Relaxed surfaces of La2Ir2Sn (P4/mbm)

Miller indices refer to the conventional cell with roughly a = 7.6 Å, c = 3.9 Å. A slab's termination, or an adsorbate's site, needn't be the most stable one. Unless it was free, the lattice is the bulk crystal's, which may come from another functional.

A (001) slab with La4 beyond the crystal's formula (Ir12La16Sn6), relaxed in r2SCAN+rVV10:
34
Lattice="7.5508 0 0 0 7.5508 0 0 0 27.9731" pbc="T T F"
La 2.452 1.323 8.082
La 6.228 2.452 8.082
La 1.323 5.099 8.082
La 5.099 6.228 8.082
Ir 4.773 0.998 9.791
Ir 0.998 2.778 9.791
Ir 6.553 4.773 9.791
Ir 2.778 6.553 9.791
Sn 0 0 9.912
Sn 3.775 3.775 9.912
La 2.441 1.335 11.969
La 6.216 2.441 11.969
La 1.335 5.11 11.969
La 5.11 6.216 11.969
Sn 0 0 13.987
Ir 4.732 0.957 13.987
Ir 0.957 2.818 13.987
Sn 3.775 3.775 13.987
Ir 6.594 4.732 13.987
Ir 2.818 6.594 13.987
La 2.441 1.335 16.004
La 6.216 2.441 16.004
La 1.335 5.11 16.004
La 5.11 6.216 16.004
Sn 0 0 18.061
Sn 3.775 3.775 18.061
Ir 4.773 0.998 18.182
Ir 0.998 2.778 18.182
Ir 6.553 4.773 18.182
Ir 2.778 6.553 18.182
La 2.452 1.323 19.891
La 6.228 2.452 19.891
La 1.323 5.099 19.891
La 5.099 6.228 19.891

A (001) slab with La10Sn beyond the crystal's formula (Ir22La32Sn12), relaxed in r2SCAN+rVV10:
66
Lattice="7.5508 0 0 0 15.1017 0 0 0 27.9731" pbc="T T F"
La 2.503 1.306 8.095
La 6.257 2.439 8.093
La 1.306 5.101 8.083
La 5.033 6.238 8.065
La 6.181 9.974 8.076
La 1.369 12.647 8.116
La 5.187 13.727 8.138
La 2.354 8.946 8.226
Ir 4.827 0.943 9.795
Ir 1.005 2.775 9.788
Ir 6.525 4.821 9.785
Ir 2.713 6.651 9.776
Ir 4.707 8.588 9.797
Ir 6.736 12.096 9.796
Ir 2.828 14.042 9.821
Sn 0.069 0.008 9.934
Sn 3.787 3.771 9.89
Sn 7.478 7.503 9.929
Sn 3.821 11.329 9.966
La 2.484 1.329 11.97
La 6.23 2.453 11.955
La 1.332 5.086 11.957
La 5.066 6.207 11.984
La 2.412 8.876 12.026
La 6.217 9.975 12
La 1.337 12.671 11.996
La 5.166 13.758 11.962
Ir 0.961 10.352 13.94
Sn 0.023 0.045 13.985
Ir 4.782 0.939 13.991
Ir 0.98 2.819 13.978
Sn 3.775 3.775 13.987
Ir 6.571 4.732 13.996
Ir 2.769 6.612 13.982
Sn 7.528 7.506 13.988
Ir 4.711 8.553 13.983
Sn 3.775 11.326 13.987
Ir 6.59 12.301 14.033
Ir 2.84 14.099 13.99
La 5.139 13.777 15.948
La 2.485 1.344 15.99
La 6.219 2.465 16.016
La 1.321 5.098 16.018
La 5.067 6.222 16.004
La 2.385 8.895 16.011
La 6.214 9.982 15.977
La 1.334 12.677 15.973
Sn 0.073 0.048 18.044
Sn 7.482 7.543 18.039
Sn 3.73 11.323 18.007
Sn 3.764 3.78 18.083
Ir 4.837 0.9 18.197
Ir 1.026 2.729 18.189
Ir 6.545 4.775 18.185
Ir 2.724 6.608 18.178
Ir 4.723 8.61 18.152
Ir 0.815 10.557 18.177
Ir 2.844 14.064 18.176
La 5.197 13.706 19.747
La 2.364 8.925 19.836
La 2.517 1.313 19.908
La 6.245 2.45 19.89
La 1.293 5.112 19.88
La 5.048 6.245 19.878
La 6.182 10.005 19.857
La 1.37 12.678 19.897

A (001) slab with La12Sn2 beyond the crystal's formula (Ir20La32Sn12), relaxed in r2SCAN+rVV10:
64
Lattice="7.5508 0 0 0 15.1017 0 0 0 27.9731" pbc="T T F"
La 2.552 1.297 8.097
La 6.325 2.468 8.079
La 1.391 5.184 8.149
La 5.074 6.278 8.093
La 1.316 12.632 8.101
La 2.244 9.009 8.224
La 6.033 9.893 8.184
La 5.188 13.696 8.184
Ir 4.852 0.952 9.785
Ir 1.075 2.829 9.772
Ir 6.583 4.876 9.805
Ir 2.907 6.966 9.782
Ir 6.707 11.889 9.793
Ir 2.828 13.997 9.843
Sn 0.099 0.042 9.91
Sn 3.86 3.76 9.876
Sn 7.506 7.527 9.983
Sn 3.756 11.34 10.003
La 6.26 2.482 11.907
La 1.383 5.116 11.924
La 2.514 1.344 11.965
La 5.066 6.204 12.026
La 1.296 12.652 11.966
La 5.165 13.761 11.967
La 2.408 8.854 12.097
La 6.194 9.932 12.053
Sn 0.038 0.08 13.925
Ir 0.961 10.378 13.926
Ir 4.85 1.001 13.965
Ir 0.968 2.85 13.978
Sn 3.775 3.775 13.987
Ir 6.583 4.701 13.995
Ir 2.701 6.55 14.008
Sn 7.513 7.471 14.048
Ir 4.767 8.565 13.966
Sn 3.775 11.326 13.987
Ir 6.59 12.274 14.047
Ir 2.784 14.088 14.007
La 2.485 1.347 15.947
La 1.356 12.721 15.92
La 5.143 13.799 15.876
La 6.168 2.435 16.049
La 5.037 6.206 16.009
La 2.386 8.891 16.006
La 6.255 10.001 16.007
La 1.29 5.069 16.066
Sn 0.045 0.024 17.99
Sn 3.795 11.312 17.97
Sn 3.691 3.791 18.097
Sn 7.452 7.509 18.063
Ir 4.723 8.655 18.13
Ir 4.644 0.585 18.191
Ir 0.968 2.675 18.168
Ir 6.476 4.722 18.201
Ir 2.699 6.598 18.188
Ir 0.844 10.764 18.18
La 5.307 13.644 19.749
La 6.16 2.366 19.824
La 2.363 8.957 19.789
La 1.518 12.76 19.79
La 2.477 1.273 19.88
La 1.225 5.083 19.894
La 4.999 6.254 19.876
La 6.235 10.021 19.872

A (001) slab with La6 beyond the crystal's formula (Ir24La30Sn12), relaxed in r2SCAN+rVV10:
66
Lattice="7.5508 0 0 0 15.1017 0 0 0 27.9731" pbc="T T F"
La 2.502 1.295 8.1
La 6.339 2.515 8.09
La 4.784 6.382 8.138
La 6.46 9.897 8.12
La 1.409 12.439 8.107
La 5.211 13.691 8.132
La 1.312 5.361 8.187
Ir 2.431 7.292 9.573
Ir 1.303 9.846 9.66
Ir 2.922 13.967 9.744
Ir 4.823 1.004 9.762
Ir 1.047 2.875 9.789
Ir 6.45 4.893 9.768
Ir 4.767 8.59 9.831
Ir 6.786 12.093 9.815
Sn 3.816 3.717 9.858
Sn 3.8 11.173 9.891
Sn 0.067 15.058 9.863
Sn 7.329 7.536 10.127
La 2.482 1.331 11.941
La 6.254 2.452 11.878
La 1.357 5.145 11.88
La 1.386 12.639 11.932
La 5.162 13.743 11.925
La 5.004 6.219 12.03
La 6.267 10.005 12.028
La 2.438 8.875 12.119
Ir 6.587 12.291 13.939
Ir 2.846 14.132 13.91
Sn 0.046 0.059 13.96
Ir 4.861 1.073 13.953
Ir 0.931 2.858 13.976
Sn 3.775 3.775 13.987
Ir 6.62 4.693 13.997
Ir 2.69 6.478 14.02
Sn 7.505 7.492 14.013
Ir 0.964 10.362 14.034
Sn 3.775 11.326 13.987
Ir 4.705 8.521 14.063
La 2.547 1.332 15.943
La 1.284 12.648 15.945
La 5.112 13.777 15.854
La 5.069 6.22 16.032
La 2.388 8.91 16.048
La 6.165 10.014 16.041
La 6.194 2.406 16.093
La 1.297 5.099 16.095
Sn 0.222 0.015 17.846
Sn 3.734 3.834 18.115
Sn 7.484 7.595 18.11
Sn 3.75 11.479 18.082
Ir 2.784 14.062 18.142
Ir 1.101 2.658 18.205
Ir 6.504 4.675 18.184
Ir 2.727 6.547 18.211
Ir 4.629 8.685 18.229
Ir 0.765 10.559 18.158
Ir 6.248 12.806 18.313
Ir 5.12 0.259 18.4
La 2.767 1.169 19.835
La 6.239 2.19 19.787
La 2.34 8.961 19.841
La 1.212 5.036 19.883
La 5.049 6.256 19.873
La 6.142 10.214 19.866
La 1.091 12.756 19.853

A (001) slab with La8Sn2 beyond the crystal's formula (Ir20La28Sn12), relaxed in r2SCAN+rVV10:
60
Lattice="7.5508 0 0 0 15.1017 0 0 0 27.9731" pbc="T T F"
La 1.038 5.288 8.008
La 4.808 13.589 8.028
La 2.391 1.435 8.158
La 6.19 2.331 8.155
La 4.629 7.759 8.655
La 0.842 11.127 8.659
Sn 0.123 14.594 9.442
Sn 3.899 4.25 9.458
Ir 6.432 5.373 9.632
Ir 4.526 0.765 9.742
Ir 2.661 13.515 9.653
Ir 0.761 3.057 9.754
Sn 0.148 7.856 9.818
Ir 2.654 6.692 9.897
Sn 3.903 11.033 9.907
Ir 6.414 12.162 9.913
La 2.369 1.405 11.809
La 6.153 2.436 11.794
La 1.327 5.141 11.918
La 5.088 13.775 11.88
La 5.181 6.162 12.043
La 1.373 12.703 12.044
La 2.447 8.833 12.099
La 6.251 9.963 12.152
Sn 7.511 0.074 13.845
Ir 4.727 1.089 13.893
Ir 0.898 2.858 13.961
Sn 3.775 3.775 13.987
Ir 6.653 4.692 14.012
Ir 4.696 8.306 14.017
Ir 1.046 10.334 13.961
Sn 3.775 11.326 13.987
Ir 6.505 12.318 14.012
Ir 2.855 14.347 13.956
Ir 2.824 6.462 14.081
Sn 0.04 7.477 14.128
La 1.3 12.69 15.821
La 2.37 1.389 15.93
La 6.177 9.949 15.929
La 5.104 13.819 15.874
La 6.224 2.41 16.055
La 2.463 8.877 16.093
La 1.397 5.115 16.18
La 5.182 6.146 16.164
Ir 4.897 0.858 18.076
Ir 1.137 10.491 18.06
Sn 3.648 11.62 18.066
Ir 6.789 4.493 18.219
Ir 3.024 6.785 18.231
Sn 7.403 14.796 18.155
Ir 1.119 2.178 18.341
Ir 4.89 9.138 18.32
Sn 3.651 3.301 18.515
Sn 7.428 8.058 18.531
La 6.709 11.526 19.314
La 2.922 14.893 19.318
La 1.361 5.22 19.818
La 5.159 6.115 19.815
La 2.743 9.063 19.945
La 6.512 2.263 19.965

A (001) slab with La8Sn2 beyond the crystal's formula (Ir16La24Sn10), relaxed in r2SCAN+rVV10:
50
Lattice="7.5508 0 0 0 15.1017 0 0 0 27.9731" pbc="T T F"
Sn 0 0 8.41
La 2.486 1.321 10.077
La 6.226 2.476 10.093
La 1.325 12.626 10.093
La 5.064 13.781 10.077
La 1.312 5.081 10.156
La 5.084 6.235 10.171
La 2.466 8.866 10.171
La 6.238 10.021 10.156
Sn 0 0 11.861
Ir 4.8 0.996 11.874
Ir 1.01 2.752 11.856
Ir 6.558 4.779 11.883
Ir 2.766 6.549 11.874
Ir 4.784 8.553 11.874
Ir 0.993 10.323 11.883
Ir 6.541 12.349 11.856
Ir 2.751 14.106 11.874
Sn 3.76 3.778 11.966
Sn 0 7.551 11.994
Sn 3.791 11.323 11.966
La 2.438 1.306 13.965
La 6.244 2.443 13.968
La 1.307 5.108 14.006
La 5.113 6.244 14.009
La 2.438 8.857 14.009
La 6.244 9.993 14.006
La 1.307 12.659 13.968
La 5.113 13.795 13.965
Sn 0 0 15.979
Sn 3.791 3.773 16.007
Sn 3.76 11.329 16.007
Ir 4.784 1.002 16.099
Ir 0.993 2.772 16.09
Ir 6.541 4.798 16.117
Ir 2.751 6.555 16.099
Sn 0 7.551 16.113
Ir 4.8 8.547 16.099
Ir 1.01 10.303 16.117
Ir 6.558 12.33 16.09
Ir 2.766 14.099 16.099
La 2.466 1.316 17.802
La 6.238 2.47 17.817
La 1.312 12.631 17.817
La 5.084 13.786 17.802
La 1.325 5.075 17.881
La 5.064 6.23 17.896
La 2.486 8.872 17.896
La 6.226 10.027 17.881
Sn 0 7.551 19.563

A (001) slab with La8Sn beyond the crystal's formula (Ir22La30Sn12), relaxed in r2SCAN+rVV10:
64
Lattice="10.6785 0 0 0 10.6785 0 0 0 27.9731" pbc="T T F"
La 7.981 0.722 8.112
La 0.79 2.67 8.087
La 4.526 2.67 8.099
La 7.981 4.617 8.112
La 2.694 6.169 8.159
La 9.835 8.009 8.154
La 2.694 9.849 8.159
Ir 2.705 1.228 9.793
Ir 6.581 2.67 9.797
Ir 9.442 2.67 9.776
Ir 2.705 4.111 9.793
Ir 8.034 6.638 9.843
Ir 1.516 8.009 9.834
Ir 8.034 9.379 9.843
Sn 5.405 0.008 9.932
Sn 10.66 0.013 9.918
Sn 5.405 5.331 9.932
Sn 10.66 5.326 9.918
La 6.107 8.009 11.919
La 8.041 0.789 11.967
La 0.802 2.67 11.968
La 4.566 2.67 11.987
La 8.041 4.55 11.967
La 2.656 6.101 12.001
La 9.927 8.009 11.976
La 2.656 9.916 12.001
Ir 4.095 8.009 13.892
Sn 0 0 13.987
Sn 5.339 0 13.987
Ir 2.695 1.317 13.996
Ir 9.335 2.67 13.972
Ir 2.695 4.023 13.996
Sn 0 5.339 13.987
Sn 5.339 5.339 13.987
Ir 7.983 6.656 13.978
Ir 1.343 8.009 14.001
Ir 7.983 9.362 13.978
Ir 6.583 2.67 14.081
La 8.023 0.762 15.972
La 0.752 2.67 15.997
La 8.023 4.577 15.972
La 2.637 6.128 16.006
La 6.112 8.009 15.986
La 9.876 8.009 16.005
La 2.637 9.889 16.006
La 4.571 2.67 16.054
Sn 5.274 5.347 18.041
Sn 5.274 10.67 18.041
Ir 2.644 1.299 18.13
Ir 9.162 2.67 18.139
Ir 2.644 4.04 18.13
Sn 0.018 5.352 18.055
Sn 0.018 10.666 18.055
Ir 7.974 6.567 18.18
Ir 1.237 8.009 18.198
Ir 4.098 8.009 18.176
Ir 7.974 9.45 18.18
La 7.985 0.829 19.814
La 0.844 2.67 19.819
La 7.985 4.51 19.814
La 2.697 6.062 19.861
La 6.152 8.009 19.874
La 9.888 8.009 19.887
La 2.697 9.956 19.861
